Relaxed structures from a DFT study of the intrinsic stacking fault on (111) in a random zinc-blende GaAs0.917Bi0.083 alloy

They can include metastable forms and reference structures, such as a clean host or a free molecule. Learned potentials proposed many of the starting structures, and made any amorphous part.

The alloy (As66Bi6Ga72), relaxed in r2SCAN:
144
Lattice="12.1394 -7.0087 0 0 14.0174 0 2.0232 1.1681 19.8572" pbc="T T T"
Ga 0.17 11.774 0.256
Ga 8.085 -2.361 0.403
Ga 12.148 -2.376 0.397
Ga 4.097 -2.299 0.363
Ga 2.055 1.206 0.397
Ga 6.096 1.19 0.443
Ga 4.019 4.688 0.409
Ga 2.004 8.139 0.413
Ga 6.058 8.186 0.362
Ga 10.098 8.173 0.444
Ga 10.126 0.991 0.455
Ga 7.947 4.771 0.465
As 6.07 8.16 2.821
As 4.094 11.717 2.821
As 12.141 -2.359 2.867
As 8.085 -2.346 2.877
As 10.09 1.092 2.908
As 2.055 1.216 2.879
As 6.077 1.186 2.898
As 4.038 4.678 2.883
As 8.011 4.691 2.92
Bi 12.157 4.68 2.907
As 2.026 8.104 2.863
As 10.085 8.215 2.898
Ga 4.048 9.356 3.523
Ga 12.141 -4.678 3.72
Ga 6.085 -1.153 3.684
Ga 10.117 -1.222 3.702
Ga 8.093 2.337 3.719
Ga 4.06 2.369 3.719
Ga 2.02 5.795 3.714
Ga 6.019 5.857 3.737
Ga 8.056 9.344 3.684
Ga 12.138 2.151 3.764
Ga 9.957 5.926 3.765
Ga 2.187 12.95 3.78
As 12.136 -4.68 6.207
As 10.131 -1.189 6.163
As 6.078 -1.107 6.161
As 8.093 2.341 6.199
As 12.087 2.293 6.233
As 4.048 2.356 6.206
As 1.99 5.78 6.196
As 6.084 5.808 6.218
As 10.085 5.852 6.226
As 8.132 9.308 6.159
Bi 4.048 9.36 6.191
As 2.045 12.926 6.24
Ga 8.088 -2.352 6.858
Ga 12.119 -2.365 7.039
Ga 10.066 1.129 7.022
Ga 6.076 1.201 7.023
Ga 4.043 4.684 7.043
Ga 12.143 4.686 6.969
Ga 10.135 8.176 7.046
Ga 2.021 1.221 7.058
Ga 8.095 4.649 7.053
Ga 1.897 8.066 7.077
Ga 6.213 8.094 7.099
Ga 4.068 11.862 7.115
As 12.132 4.693 9.445
Bi 8.101 -2.352 9.52
As 12.186 -2.331 9.527
As 2.016 1.19 9.535
As 6.032 1.216 9.512
As 10.109 1.183 9.495
As 4.043 4.697 9.519
As 8.085 4.659 9.534
As 10.147 8.133 9.532
As 2.033 8.151 9.527
As 6.088 8.114 9.565
As 4.009 11.718 9.574
Ga 12.145 2.36 10.179
Ga 8.077 2.328 10.344
Ga 4.025 2.388 10.329
Ga 10.119 5.806 10.339
Ga 4.065 9.346 10.322
Ga 1.973 12.86 10.331
Ga 12.137 -4.661 10.355
Ga 5.954 -1.071 10.41
Ga 10.265 -1.091 10.419
Ga 2.04 5.838 10.375
Ga 6.063 5.801 10.378
Ga 8.116 9.168 10.438
As 12.139 -4.66 12.817
As 6.079 -1.156 12.845
As 8.023 2.331 12.811
Bi 12.134 2.344 12.836
As 4.039 2.373 12.789
As 2.048 5.803 12.845
As 6.068 5.832 12.845
As 10.088 5.874 12.818
As 4.112 9.333 12.797
As 2.017 12.884 12.79
As 10.122 -1.195 12.875
As 8.11 9.312 12.88
Ga 4.043 0.038 13.501
Ga 12.128 7.032 13.628
Ga 6.099 10.508 13.634
Ga 10.119 -3.528 13.665
Ga 12.155 -0.159 13.747
Ga 8.1 0.014 13.666
Ga 2.024 3.486 13.651
Ga 6.039 3.506 13.66
Ga 9.936 3.578 13.681
Ga 4.052 7.005 13.659
Ga 8.077 7.002 13.682
Ga 2.198 10.587 13.672
As 10.118 -3.509 16.137
As 8.139 0.004 16.138
As 10.054 3.502 16.118
As 1.992 3.559 16.121
As 6.093 3.552 16.135
As 4.05 7.003 16.129
As 8.087 6.995 16.148
As 12.089 7.04 16.084
As 2.054 10.468 16.116
As 6.111 10.461 16.109
Bi 4.04 0.004 16.153
As 12.141 -0.031 16.19
Ga 12.126 4.666 16.747
Ga 8.1 -2.34 16.95
Ga 2.019 8.143 16.948
Ga 10.084 8.175 16.946
Ga 12.118 -2.339 16.998
Ga 10.139 1.17 16.961
Ga 1.873 1.279 16.995
Ga 6.218 1.267 17.009
Ga 4.044 4.671 16.954
Ga 8.093 4.701 17
Ga 6.077 8.149 16.953
Ga 4.088 11.504 17.01
As 8.104 -2.336 19.417
As 10.098 1.131 19.442
As 2.029 1.264 19.437
As 4.053 4.682 19.425
Bi 12.122 4.661 19.397
As 2.041 8.117 19.422
As 6.061 8.177 19.425
As 10.099 8.216 19.42
As 4.144 11.637 19.443
As 12.136 -2.356 19.461
As 6.113 1.212 19.458
As 8.045 4.686 19.465

The alloy (As66Bi6Ga72), relaxed in r2SCAN:
144
Lattice="12.1394 -7.0087 0 0 14.0174 0 -2.0232 1.1681 19.8566" pbc="T T T"
Ga 0.162 11.77 0.238
Ga 8.088 -2.366 0.39
Ga 4.098 -2.299 0.378
Ga 2.052 1.209 0.389
Ga 6.092 1.193 0.442
Ga 0.001 4.636 0.408
Ga 4.013 4.691 0.407
Ga 1.997 8.137 0.403
Ga 6.065 8.189 0.362
Ga 10.123 0.985 0.466
Ga 7.943 4.774 0.473
Ga 10.088 8.176 0.455
As 4.103 -2.3 2.838
As 2.022 8.096 2.848
As 6.086 8.165 2.822
As 10.075 -5.793 2.915
As 8.099 -2.351 2.861
As 10.092 1.084 2.923
As 2.052 1.225 2.865
As 6.082 1.191 2.896
As -0.006 4.657 2.883
As 4.035 4.679 2.88
As 8.014 4.697 2.929
Bi 0.01 11.683 2.884
Ga 4.045 9.335 3.502
Ga 8.054 -4.651 3.724
Ga 6.123 -1.152 3.669
Ga 10.102 -1.228 3.735
Ga 2.167 -1.061 3.748
Ga 0 2.333 3.719
Ga 8.098 2.34 3.725
Ga 4.06 2.369 3.713
Ga 2.02 5.797 3.722
Ga 6.013 5.863 3.732
Ga 9.967 5.93 3.769
Ga 0.006 9.162 3.758
As 6.139 -1.104 6.139
As 8.126 -4.672 6.217
As 10.109 -1.195 6.209
As 2.014 -1.077 6.2
As -0.004 2.335 6.201
As 8.104 2.344 6.204
As 4.045 2.355 6.2
As 1.993 5.788 6.208
As 6.069 5.818 6.209
As 10.101 5.86 6.231
As -0.037 9.31 6.227
Bi 4.037 9.33 6.161
Ga 4.079 -2.141 6.909
Ga 8.09 -2.337 7.049
Ga 10.098 1.14 7.022
Ga 2.016 1.22 7.05
Ga 6.074 1.195 7.002
Ga -0.02 4.647 7.033
Ga 8.091 4.673 7.012
Ga 0.008 11.683 7.003
Ga 10.136 -5.829 7.051
Ga 4.04 4.676 7.053
Ga 1.885 8.071 7.112
Ga 6.204 8.099 7.106
As 10.114 -5.833 9.53
As 8.137 -2.332 9.535
As 1.985 1.219 9.528
As 6.07 1.194 9.482
As 10.135 1.152 9.491
As -0.008 4.682 9.512
As 4.036 4.668 9.537
As 8.076 4.686 9.475
As -0.042 11.683 9.501
Bi 4.074 -2.328 9.552
As 1.983 8.103 9.574
As 6.124 8.106 9.572
Ga 8.108 2.35 10.179
Ga 4.035 2.334 10.341
Ga -0.026 2.381 10.337
Ga 10.079 5.833 10.312
Ga -0.005 9.349 10.349
Ga 8.104 -4.666 10.369
Ga 10.137 -1.164 10.355
Ga 1.888 -1.085 10.386
Ga 6.234 -1.071 10.438
Ga 2.002 5.792 10.384
Ga 6.071 5.789 10.376
Ga 4.055 9.156 10.386
As 8.098 -4.66 12.825
As 2.017 -1.161 12.829
As 10.141 -1.2 12.832
As 3.977 2.33 12.809
Bi 8.093 2.337 12.837
As -0.01 2.371 12.794
As 2.019 5.828 12.849
As 6.039 5.865 12.843
As 10.118 5.868 12.777
As 0.056 9.337 12.814
As 4.055 9.309 12.845
As 6.082 -1.189 12.887
Ga -0.006 0.036 13.506
Ga 10.121 -3.516 13.65
Ga 8.091 7.027 13.623
Ga 2.054 10.507 13.626
Ga 4.045 0.009 13.655
Ga 1.993 3.503 13.663
Ga 5.892 3.566 13.688
Ga 10.287 3.582 13.685
Ga 0.003 7.004 13.66
Ga 4.027 7.007 13.68
Ga 6.065 10.485 13.651
Ga 8.115 -0.159 13.757
As 10.092 -3.448 16.119
As 4.094 0.002 16.131
As 6.012 3.497 16.121
As 10.15 3.461 16.127
As 2.05 3.551 16.138
As 0.007 7.005 16.13
As 4.044 6.998 16.145
As 8.051 7.036 16.082
As 2.072 10.46 16.102
As 6.074 10.507 16.128
Bi -0.004 0.005 16.158
As 8.1 -0.033 16.196
Ga 8.079 4.664 16.752
Ga 4.056 -2.34 16.946
Ga 6.043 8.174 16.94
Ga 9.966 -5.727 16.996
Ga 8.076 -2.344 16.993
Ga 10.114 1.133 16.95
Ga 6.094 1.166 16.962
Ga 2.175 1.265 17.011
Ga 0 4.675 16.956
Ga 4.05 4.702 16.998
Ga 2.034 8.151 16.954
Ga 0.05 11.504 17.01
As 10.112 -5.742 19.44
As 4.054 -2.335 19.414
As 6.047 1.13 19.443
As 10.126 1.106 19.422
As -0.002 4.687 19.426
Bi 8.063 4.655 19.401
As 2.015 8.181 19.426
As 6.052 8.214 19.415
As 0.098 11.638 19.444
As 8.089 -2.36 19.456
As 2.064 1.211 19.459
As 3.994 4.69 19.464

The alloy (As66Bi6Ga72), relaxed in r2SCAN:
144
Lattice="12.1394 -7.0087 0 0 14.0174 0 0 -2.3362 19.8564" pbc="T T T"
Ga 0.169 11.772 0.254
Ga 10.098 -5.853 0.44
Ga 8.085 -2.358 0.395
Ga 4.1 -2.296 0.366
Ga 2.056 1.199 0.396
Ga 6.093 1.181 0.448
Ga 0.002 4.633 0.411
Ga 4.011 4.683 0.4
Ga 2 8.133 0.404
Ga 6.06 8.186 0.377
Ga 10.124 0.98 0.467
Ga 7.953 4.768 0.456
As 4.101 -2.291 2.827
As 2.02 8.1 2.848
As 6.074 8.168 2.837
As 10.089 -5.806 2.893
As 12.135 -2.352 2.887
As 8.089 -2.331 2.867
As 10.091 1.081 2.924
As 2.061 1.21 2.876
As 6.079 1.176 2.906
As 4.029 4.671 2.869
As 8.025 4.689 2.907
Bi 0.019 11.694 2.905
Ga 4.028 9.363 3.507
Ga 8.078 -4.645 3.671
Ga 6.098 -1.162 3.713
Ga 10.103 -1.228 3.748
Ga 0.008 2.326 3.706
Ga 8.093 2.338 3.713
Ga 4.065 2.365 3.715
Ga 2.025 5.8 3.719
Ga 6.019 5.835 3.702
Ga 2.186 -1.072 3.789
Ga 9.963 5.927 3.779
Ga 0.001 9.165 3.754
As 8.169 -4.665 6.14
As 10.109 -1.197 6.224
As 6.093 -1.118 6.202
As 0.008 2.32 6.184
As 8.092 2.342 6.189
As 12.095 2.303 6.222
As 4.057 2.351 6.202
As 2.002 5.792 6.206
As 6.086 5.767 6.169
As 10.093 5.853 6.248
Bi 4.02 9.363 6.167
As 2.04 -1.096 6.252
Ga 6.234 8.084 6.889
Ga 10.146 -5.828 7.044
Ga 8.072 -2.356 7.025
Ga 2.029 1.222 7.047
Ga 6.084 1.2 7.032
Ga 10.076 1.159 7.01
Ga -0.001 4.628 7.015
Ga 4.047 4.672 7.05
Ga 0.007 11.683 7.012
Ga 4.064 -2.162 7.117
Ga 8.097 4.645 7.051
Ga 1.879 8.076 7.109
As 10.17 -5.826 9.53
As 8.087 -2.316 9.499
As 2.018 1.204 9.521
As 6.059 1.169 9.522
As 10.086 1.184 9.473
As 4.031 4.631 9.535
As 8.111 4.618 9.535
As 0.024 4.661 9.487
As 12.136 4.675 9.505
Bi 6.109 8.157 9.539
As 4.012 -2.263 9.573
As 1.947 8.161 9.571
Ga 10.131 -1.153 10.175
Ga 1.985 -1.106 10.335
Ga 12.076 2.335 10.334
Ga 10.115 5.845 10.332
Ga 8.256 -4.585 10.438
Ga 6.066 -1.155 10.363
Ga 4.036 2.316 10.362
Ga 8.082 2.302 10.358
Ga 0.021 2.353 10.364
Ga 6.076 5.656 10.43
Ga 2.025 5.827 10.364
Ga 3.916 9.421 10.357
As 6.006 -1.165 12.823
Bi 10.116 -1.168 12.834
As 2.005 -1.128 12.792
As 0.024 2.307 12.839
As 4.044 2.336 12.835
As 8.061 2.371 12.831
As 12.131 2.371 12.792
As 2.085 5.821 12.825
As 10.115 5.852 12.801
As 4.049 9.348 12.809
As 8.103 -4.696 12.886
As 6.078 5.8 12.875
Ga 2.024 10.549 13.489
Ga 12.132 -7.02 13.645
Ga 10.105 3.532 13.628
Ga 4.076 7.006 13.634
Ga 6.068 -3.494 13.653
Ga 4.012 0.01 13.652
Ga 7.922 0.075 13.688
Ga 2.028 3.494 13.671
Ga 6.05 3.497 13.691
Ga 8.092 6.981 13.653
Ga 0.171 7.085 13.679
Ga 10.136 -3.662 13.758
As 12.106 -6.947 16.116
As 6.115 -3.498 16.129
As 8.038 0.003 16.122
As 4.068 0.055 16.13
As 2.029 3.5 16.138
As 10.068 3.54 16.085
As 0.034 6.969 16.122
As 4.091 6.963 16.109
As 8.097 7.007 16.13
Bi 2.022 10.521 16.143
As 10.12 -3.532 16.197
As 6.064 3.493 16.154
Ga 10.108 1.165 16.752
Ga 8.061 4.675 16.946
Ga 6.079 8.176 16.948
Ga 10.095 -5.843 17
Ga 12.135 -2.368 16.951
Ga 8.115 -2.331 16.956
Ga 4.196 -2.232 17.001
Ga 2.018 1.168 16.958
Ga 6.071 1.196 17.002
Ga 4.056 4.65 16.957
Ga 11.993 4.787 16.985
Ga 2.068 8.006 17.012
As 8.072 -2.374 19.436
As 4.089 -2.294 19.449
As 0.007 -2.245 19.429
Bi 10.101 1.144 19.401
As 2.02 1.172 19.428
As 0.012 4.607 19.422
As 4.039 4.672 19.427
As 8.072 4.709 19.418
As 2.122 8.131 19.447
As 6.08 8.174 19.418
As 10.111 -5.866 19.465
As 6.02 1.175 19.468

The alloy (As66Bi6Ga72), relaxed in r2SCAN:
144
Lattice="12.1394 -7.0087 0 0 14.0174 0 -2.0232 1.1681 19.8563" pbc="T T T"
Ga 0.169 11.772 0.269
Ga 8.091 -2.362 0.398
Ga 4.098 -2.3 0.377
Ga 2.055 1.198 0.406
Ga 6.097 1.195 0.433
Ga 0.003 4.632 0.409
Ga 4.017 4.689 0.416
Ga 1.996 8.131 0.399
Ga 6.063 8.186 0.368
Ga 10.102 8.168 0.432
Ga 10.124 0.981 0.475
Ga 7.946 4.775 0.476
As 4.098 -2.298 2.839
As 2.011 8.093 2.843
As 6.076 8.172 2.828
As 10.09 -5.8 2.886
As 8.095 -2.338 2.871
As 10.088 1.085 2.931
As 2.054 1.205 2.885
As 6.082 1.197 2.885
As -0.006 4.654 2.885
As 4.034 4.677 2.89
As 8.008 4.703 2.934
Bi 0.012 11.694 2.919
Ga 4.025 9.342 3.498
Ga 8.076 -4.655 3.676
Ga 10.11 -1.225 3.74
Ga 6.106 -1.139 3.665
Ga 0.005 2.328 3.711
Ga 8.093 2.345 3.72
Ga 4.062 2.36 3.706
Ga 2.02 5.795 3.719
Ga 6.008 5.868 3.736
Ga 2.18 -1.078 3.795
Ga 9.958 5.939 3.772
Ga 0 9.164 3.754
As 8.165 -4.689 6.139
As 6.1 -1.086 6.123
Bi 4.035 9.329 6.144
As 10.128 -1.189 6.203
As 2.041 -1.104 6.25
As 0.005 2.333 6.179
As 4.049 2.334 6.176
As 8.092 2.343 6.184
As 1.99 5.792 6.194
As 6.071 5.822 6.203
As 10.088 5.872 6.221
As -0.039 9.305 6.208
Ga 6.236 -3.399 6.866
Ga 10.143 -3.515 7.015
Ga -0.01 0.028 7.024
Ga 8.118 0.008 6.987
Ga 2.019 3.476 7.005
Ga 6.063 3.498 6.992
Ga 10.104 3.515 6.971
Ga 4.081 0.02 7.055
Ga 4.023 6.836 7.093
Ga -0.004 6.985 7.064
Ga 8.07 7.021 7.055
Ga 1.883 10.591 7.064
As 10.135 3.509 9.44
Bi 6.085 -3.488 9.52
As 10.161 -3.51 9.499
As 0.007 0 9.511
As 8.117 0.022 9.466
As 4.052 0.051 9.529
As 2.022 3.502 9.485
As 6.045 3.523 9.468
As -0.008 6.992 9.541
As 8.1 6.976 9.532
As 1.943 10.518 9.53
As 4.001 6.93 9.557
Ga 8.1 2.367 10.157
Ga 2.045 -1.164 10.334
Ga 10.105 -1.176 10.347
Ga 0.028 2.346 10.314
Ga 4.03 2.371 10.331
Ga 10.124 5.809 10.306
Ga -0.043 9.334 10.345
Ga 8.247 -4.751 10.41
Ga 6.088 -0.987 10.425
Ga 1.988 5.796 10.374
Ga 6.062 5.833 10.37
Ga 3.891 9.256 10.361
As 2.062 -1.177 12.803
As 10.125 -1.213 12.836
As 3.975 2.344 12.813
Bi 8.091 2.347 12.827
As 0.003 2.366 12.787
As 6.042 5.882 12.848
As 10.132 5.859 12.783
As 0.053 9.329 12.823
As 4.027 9.327 12.835
As 8.122 -4.681 12.864
As 6.049 -1.174 12.885
As 2.005 5.833 12.851
Ga 0.026 0.023 13.472
Ga 6.059 10.487 13.629
Ga 10.134 -3.525 13.67
Ga 8.1 -0.155 13.739
Ga 4.041 0.025 13.684
Ga 1.992 3.509 13.67
Ga 5.891 3.579 13.689
Ga 10.288 3.577 13.695
Ga -0.014 6.999 13.669
Ga 4.016 7.019 13.666
Ga 8.105 7.013 13.651
Ga 2.044 10.51 13.654
As 10.097 -3.448 16.135
Bi 0.009 -0.002 16.13
As 6.012 3.504 16.125
As 10.144 3.46 16.135
As 2.046 3.556 16.144
As -0.001 7.001 16.139
As 4.038 7.007 16.135
As 8.051 7.029 16.104
As 2.061 10.465 16.123
As 6.068 10.508 16.115
As 4.086 0.01 16.151
As 8.09 -0.032 16.182
Ga 8.079 4.66 16.774
Ga 10.105 1.129 16.95
Ga 6.038 8.177 16.938
Ga 9.982 -5.737 16.987
Ga 4.055 -2.339 16.952
Ga 8.071 -2.342 16.987
Ga 6.093 1.171 16.962
Ga 2.167 1.27 17.02
Ga 0.001 4.674 16.974
Ga 4.048 4.711 16.993
Ga 2.029 8.151 16.957
Ga 0.039 11.51 17.021
As 10.13 -5.753 19.43
As 4.059 -2.337 19.421
As 6.054 1.13 19.441
As 10.124 1.1 19.421
As 0.005 4.679 19.443
Bi 8.074 4.653 19.423
As 2.017 8.175 19.428
As 6.053 8.214 19.413
As 8.09 -2.36 19.453
As 2.066 1.209 19.465
As 3.999 4.694 19.461
As 0.097 11.636 19.453

The alloy (As66Bi6Ga72), relaxed in r2SCAN:
144
Lattice="12.1394 -7.0087 0 0 14.0174 0 0 -2.3362 19.8564" pbc="T T T"
Ga 0.171 11.778 0.264
Ga 10.103 -5.85 0.437
Ga 8.09 -2.357 0.398
Ga 4.096 -2.296 0.375
Ga 2.06 1.2 0.399
Ga 6.095 1.197 0.429
Ga 0 4.637 0.417
Ga 4.017 4.689 0.414
Ga 1.993 8.135 0.405
Ga 6.059 8.188 0.371
Ga 10.121 0.985 0.47
Ga 7.945 4.777 0.478
As 4.1 -2.301 2.837
As 6.074 8.165 2.831
As 10.095 -5.809 2.891
As 12.133 -2.355 2.89
As 8.096 -2.341 2.871
As 10.089 1.081 2.929
As 2.065 1.201 2.88
As 6.084 1.194 2.882
As 4.04 4.672 2.886
As 8.011 4.7 2.932
As 2.008 8.092 2.851
Bi 0.017 11.695 2.913
Ga 4.024 9.342 3.503
Ga 8.076 -4.661 3.667
Ga 6.107 -1.141 3.665
Ga 0.014 2.324 3.699
Ga 8.096 2.346 3.71
Ga 4.068 2.361 3.711
Ga 2.026 5.788 3.714
Ga 6.012 5.86 3.742
Ga 10.105 -1.227 3.751
Ga 2.183 -1.081 3.795
Ga 12.134 2.163 3.756
Ga 9.961 5.929 3.777
As 8.161 -4.694 6.124
As 6.097 -1.081 6.123
As 10.118 -1.186 6.216
As 2.039 -1.104 6.249
As 0.015 2.33 6.164
As 4.056 2.341 6.187
As 12.09 2.313 6.214
As 8.091 2.353 6.172
As 2 5.784 6.184
As 6.078 5.812 6.212
As 10.086 5.862 6.229
Bi 4.032 9.336 6.15
Ga 6.243 -3.395 6.861
Ga 12.124 -6.98 7.01
Ga 10.146 -3.536 6.991
Ga 8.102 0.038 6.988
Ga 2.019 3.471 7.016
Ga 6.077 3.489 7.022
Ga 10.083 3.51 7.008
Ga 0.013 6.992 7.027
Ga 4.074 0.025 7.053
Ga 4.031 6.834 7.083
Ga 8.073 7.021 7.055
Ga 1.88 10.596 7.077
As 12.133 -7.005 9.494
Bi 6.1 -3.486 9.513
As 10.165 -3.547 9.468
As 4.038 0.061 9.524
As 8.094 0.063 9.466
As 2.018 3.489 9.503
As 6.065 3.511 9.51
As 10.1 3.507 9.493
As 4.011 6.922 9.543
As 0.014 6.995 9.487
As 8.106 6.975 9.533
As 1.939 10.526 9.547
Ga 10.104 -1.184 10.17
Ga 2.021 -1.135 10.332
Ga 0.025 2.325 10.341
Ga 12.078 2.313 10.328
Ga 8.092 2.367 10.337
Ga 10.131 5.823 10.326
Ga 3.907 9.248 10.332
Ga 8.25 -4.761 10.424
Ga 6.071 -0.984 10.405
Ga 4.038 2.374 10.352
Ga 1.996 5.793 10.356
Ga 6.074 5.831 10.37
Bi 10.099 -1.174 12.839
As 2.025 -1.132 12.799
As 0.026 2.294 12.83
As 4.04 2.352 12.837
As 8.062 2.384 12.826
As 12.135 2.353 12.797
As 2.076 5.82 12.832
As 6.08 5.839 12.845
As 10.121 5.845 12.809
As 4.052 9.315 12.799
As 8.104 -4.737 12.885
As 6 -1.134 12.86
Ga 2.034 10.535 13.479
Ga 6.072 -3.501 13.629
Ga 0.001 -0.021 13.648
Ga 10.112 3.526 13.633
Ga 10.133 -3.679 13.741
Ga 4.009 0.03 13.68
Ga 7.922 0.094 13.709
Ga 2.019 3.496 13.676
Ga 6.05 3.526 13.661
Ga 4.071 6.997 13.657
Ga 8.097 6.964 13.684
Ga 0.161 7.072 13.693
As 12.112 -6.953 16.12
As 6.115 -3.503 16.114
As 8.043 0.008 16.138
As 2.024 3.495 16.143
As 6.064 3.506 16.133
As 10.071 3.534 16.091
As 0.028 6.962 16.135
As 4.089 6.954 16.125
Bi 2.028 10.512 16.135
As 10.117 -3.542 16.184
As 4.064 0.06 16.151
As 8.097 6.996 16.151
Ga 10.109 1.167 16.774
Ga 8.115 -2.336 16.95
Ga 10.099 -5.847 17
Ga 12.129 -2.375 16.951
Ga 4.198 -2.237 16.999
Ga 2.015 1.169 16.975
Ga 6.071 1.212 16.994
Ga 4.054 4.643 16.962
Ga 8.062 4.666 16.954
Ga 12 4.781 16.984
Ga 2.065 8.002 17.017
Ga 6.078 8.177 16.953
As 8.073 -2.372 19.433
As 4.092 -2.293 19.449
As 0.012 -2.241 19.427
As 2.021 1.179 19.444
Bi 10.097 1.158 19.423
As 0.006 4.609 19.422
As 4.036 4.674 19.432
As 8.074 4.711 19.424
As 6.08 8.181 19.423
As 10.114 -5.862 19.463
As 6.021 1.194 19.46
As 2.119 8.135 19.45

The alloy (As66Bi6Ga72), relaxed in r2SCAN:
144
Lattice="12.1394 -7.0087 0 0 14.0174 0 2.0232 1.1681 19.8567" pbc="T T T"
Ga 0.167 11.769 0.263
Ga 8.085 -2.361 0.397
Ga 12.142 -2.374 0.414
Ga 4.096 -2.299 0.379
Ga 2.055 1.201 0.403
Ga 6.093 1.193 0.435
Ga 4.015 4.687 0.41
Ga 1.989 8.131 0.396
Ga 6.061 8.184 0.367
Ga 10.1 8.168 0.437
Ga 10.124 0.983 0.472
Ga 7.943 4.774 0.479
As 2.009 8.096 2.842
As 6.083 8.167 2.827
As 4.104 11.721 2.842
As 12.137 -2.351 2.889
As 8.093 -2.339 2.871
As 10.093 1.085 2.928
As 2.061 1.212 2.883
As 6.083 1.195 2.886
As 4.042 4.676 2.885
As 8.013 4.701 2.935
Bi 12.159 4.684 2.915
As 10.096 8.217 2.889
Ga 4.03 9.339 3.488
Ga 12.148 -4.678 3.709
Ga 10.104 -1.226 3.737
Ga 6.11 -1.137 3.679
Ga 8.095 2.342 3.709
Ga 4.068 2.364 3.715
Ga 2.029 5.796 3.713
Ga 6.012 5.865 3.741
Ga 8.08 9.361 3.677
Ga 12.137 2.159 3.765
Ga 9.964 5.936 3.768
Ga 2.184 12.947 3.788
As 6.105 -1.08 6.142
Bi 4.039 9.323 6.131
As 8.167 9.327 6.138
As 12.143 -4.675 6.177
As 10.114 -1.193 6.2
As 4.055 2.337 6.19
As 8.086 2.34 6.17
As 12.086 2.301 6.223
As 1.998 5.786 6.183
As 6.073 5.816 6.212
As 10.083 5.87 6.218
As 2.039 12.924 6.239
Ga 6.238 10.617 6.86
Ga 10.144 -3.518 7.021
Ga 8.123 0.027 7.009
Ga 12.134 -0.044 7.032
Ga 2.016 3.473 7.007
Ga 6.078 3.492 7.011
Ga 10.069 3.52 6.981
Ga 12.121 7.037 7.016
Ga 1.894 10.6 7.031
Ga 4.076 0.021 7.068
Ga 4.025 6.835 7.095
Ga 8.07 7.021 7.057
As 10.164 -3.518 9.509
As 12.131 -0.043 9.495
As 4.042 0.052 9.542
As 8.132 0.05 9.498
As 2.014 3.497 9.488
As 6.071 3.519 9.494
As 10.08 3.52 9.454
As 8.102 6.976 9.536
As 12.131 7.009 9.503
As 1.955 10.526 9.488
Bi 6.091 10.52 9.51
As 4.003 6.927 9.561
Ga 12.081 2.32 10.178
Ga 12.167 -4.679 10.334
Ga 4.039 2.391 10.319
Ga 8.09 2.366 10.324
Ga 10.123 5.819 10.334
Ga 3.891 9.258 10.35
Ga 2.011 12.85 10.33
Ga 10.112 -1.184 10.351
Ga 6.103 -0.994 10.393
Ga 1.986 5.794 10.369
Ga 6.069 5.834 10.376
Ga 8.25 9.26 10.422
As 12.144 -4.665 12.814
As 10.083 -1.219 12.84
As 6.107 -1.142 12.841
As 8.025 2.339 12.807
Bi 12.128 2.333 12.843
As 4.044 2.383 12.791
As 2.03 5.792 12.848
As 10.093 5.875 12.824
As 4.088 9.322 12.824
As 2.038 12.88 12.8
As 6.068 5.845 12.854
As 8.135 9.324 12.877
Ga 4.064 0.045 13.496
Ga 12.14 7.03 13.629
Ga 6.106 10.511 13.613
Ga 10.128 -3.53 13.687
Ga 12.124 -0.178 13.72
Ga 8.107 0.023 13.684
Ga 2.023 3.479 13.66
Ga 6.044 3.515 13.665
Ga 9.936 3.581 13.687
Ga 4.037 6.997 13.675
Ga 8.085 7.011 13.678
Ga 2.19 10.586 13.697
Bi 4.051 0.004 16.148
As 10.057 3.506 16.123
As 1.996 3.556 16.129
As 6.096 3.557 16.141
As 4.047 6.997 16.141
As 8.09 7.004 16.144
As 12.096 7.038 16.088
As 2.048 10.47 16.136
As 6.112 10.462 16.097
As 10.127 -3.506 16.153
As 8.147 0.01 16.151
As 12.129 -0.04 16.17
Ga 12.122 4.669 16.765
Ga 2.006 8.134 16.938
Ga 10.088 8.174 16.947
Ga 8.099 -2.339 16.951
Ga 12.125 -2.337 17.006
Ga 10.145 1.173 16.967
Ga 1.881 1.275 16.994
Ga 6.22 1.269 17.013
Ga 4.044 4.668 16.968
Ga 8.095 4.708 16.999
Ga 6.077 8.152 16.953
Ga 4.092 11.505 17.012
As 8.098 -2.338 19.421
As 10.097 1.132 19.444
As 2.031 1.257 19.436
As 4.045 4.679 19.438
Bi 12.113 4.655 19.416
As 2.025 8.107 19.412
As 6.059 8.177 19.426
As 10.098 8.212 19.419
As 4.142 11.635 19.447
As 12.136 -2.358 19.466
As 6.11 1.209 19.46
As 8.043 4.69 19.464
